Relaxed structures: I4/mmm In(101) on P4/mmm TiAl(101)

3 cells of In(101) on 2 of TiAl(101), with [13-1] along [010]; the film is strained by −0.9% and −2.2% in the plane and +2.7% along its normal. The learned potential PET-MAD placed the film on the substrate, for up to three pairs of terminations. DFT then relaxed up to 6 Å on each side of the interface, with the rest of the substrate held and the rest of the film rigid, and the same atoms of each slab alone.

The slab of P4/mmm TiAl(101) alone (10 Al and 10 Ti atoms), relaxed in r2SCAN+rVV10:
20
Lattice="-5.6124 0 0 -2.8062 -4.9365 0 0 0 22.4" pbc="T T F"
Al -7.017 -3.885 6.51
Al -4.211 -3.885 6.51
Ti -5.614 -1.431 6.631
Ti -2.808 -1.431 6.631
Ti -5.614 -4.78 8.912
Ti -2.807 -4.78 8.912
Al -4.208 -2.311 8.888
Al -1.402 -2.311 8.888
Ti -5.612 -3.19 11.2
Ti -2.806 -3.19 11.2
Al -4.209 -0.722 11.2
Al -1.403 -0.722 11.2
Al -7.019 -4.077 13.512
Al -4.213 -4.077 13.513
Ti -5.617 -1.619 13.5
Ti -2.811 -1.619 13.5
Ti -5.616 -0.042 15.744
Ti -2.81 -0.042 15.744
Al -7.021 -2.525 15.864
Al -4.215 -2.525 15.865

The strained slab of I4/mmm In(101) alone (15 In atoms), relaxed in r2SCAN+rVV10:
15
Lattice="-5.6124 0 0 -2.8062 -4.9365 0 0 0 24" pbc="T T F"
In -2.256 -3.786 6.369
In -5.063 -2.141 6.369
In -2.256 -0.495 6.37
In -4.141 -3.814 9.186
In -1.335 -2.168 9.186
In -4.141 -0.523 9.186
In -6.037 -3.763 11.993
In -3.231 -2.118 11.993
In -0.425 -0.472 11.993
In -2.306 -3.757 14.693
In -5.112 -2.112 14.693
In -2.306 -0.466 14.693
In -4.191 -3.743 17.437
In -1.384 -2.097 17.437
In -4.191 -0.452 17.437
